Relaxed crystal structures

BiSb3Se6 (P21/m), relaxed in r2SCAN+rVV10:
{"group": "P2_1/m", "cell": {"a": 11.912, "b": 4.034, "c": 12.282, "beta": 105.68}, "sites": [["Bi", "2e", 0.1757, 0.25, 0.4963], ["Sb", "2e", 0.3521, 0.25, 0.9323], ["Sb", "2e", 0.5865, 0.25, 0.6448], ["Sb", "2e", 0.9426, 0.25, 0.1678], ["Se", "2e", 0.1313, 0.25, 0.9836], ["Se", "2e", 0.2521, 0.25, 0.2946], ["Se", "2e", 0.5859, 0.25, 0.9066], ["Se", "2e", 0.6128, 0.25, 0.4397], ["Se", "2e", 0.7589, 0.25, 0.2428], ["Se", "2e", 0.975, 0.25, 0.6204]]}

LaY3S6 (P21/m), relaxed in r2SCAN+rVV10:
{"group": "P2_1/m", "cell": {"a": 11.076, "b": 4.004, "c": 11.362, "beta": 108.81}, "sites": [["La", "2e", 0.0511, 0.25, 0.1953], ["Y", "2e", 0.1613, 0.25, 0.5876], ["Y", "2e", 0.4443, 0.25, 0.3331], ["Y", "2e", 0.6794, 0.25, 0.0014], ["S", "2e", 0.12, 0.25, 0.963], ["S", "2e", 0.3931, 0.25, 0.5563], ["S", "2e", 0.479, 0.25, 0.1116], ["S", "2e", 0.7316, 0.25, 0.7707], ["S", "2e", 0.8029, 0.25, 0.2513], ["S", "2e", 0.9173, 0.25, 0.5927]]}

Y3BiS6 (P21/m), relaxed in r2SCAN+rVV10:
{"group": "P2_1/m", "cell": {"a": 11.096, "b": 3.991, "c": 11.32, "beta": 109.02}, "sites": [["Bi", "2e", 0.0305, 0.25, 0.1861], ["Y", "2e", 0.1612, 0.25, 0.5824], ["Y", "2e", 0.4315, 0.25, 0.3335], ["Y", "2e", 0.6721, 0.25, -0.0019], ["S", "2e", 0.1139, 0.25, 0.9663], ["S", "2e", 0.3972, 0.25, 0.5634], ["S", "2e", 0.482, 0.25, 0.1153], ["S", "2e", 0.7351, 0.25, 0.7783], ["S", "2e", 0.8051, 0.25, 0.2467], ["S", "2e", 0.9183, 0.25, 0.5909]]}

LaY3Se6 (P21/m), relaxed in r2SCAN+rVV10:
{"group": "P2_1/m", "cell": {"a": 11.585, "b": 4.147, "c": 11.878, "beta": 109.15}, "sites": [["La", "2e", 0.0496, 0.25, 0.196], ["Y", "2e", 0.1597, 0.25, 0.5868], ["Y", "2e", 0.4422, 0.25, 0.3339], ["Y", "2e", 0.6799, 0.25, 0], ["Se", "2e", 0.1195, 0.25, 0.9646], ["Se", "2e", 0.3917, 0.25, 0.5566], ["Se", "2e", 0.4813, 0.25, 0.1141], ["Se", "2e", 0.7342, 0.25, 0.7712], ["Se", "2e", 0.8024, 0.25, 0.2501], ["Se", "2e", 0.9163, 0.25, 0.5931]]}
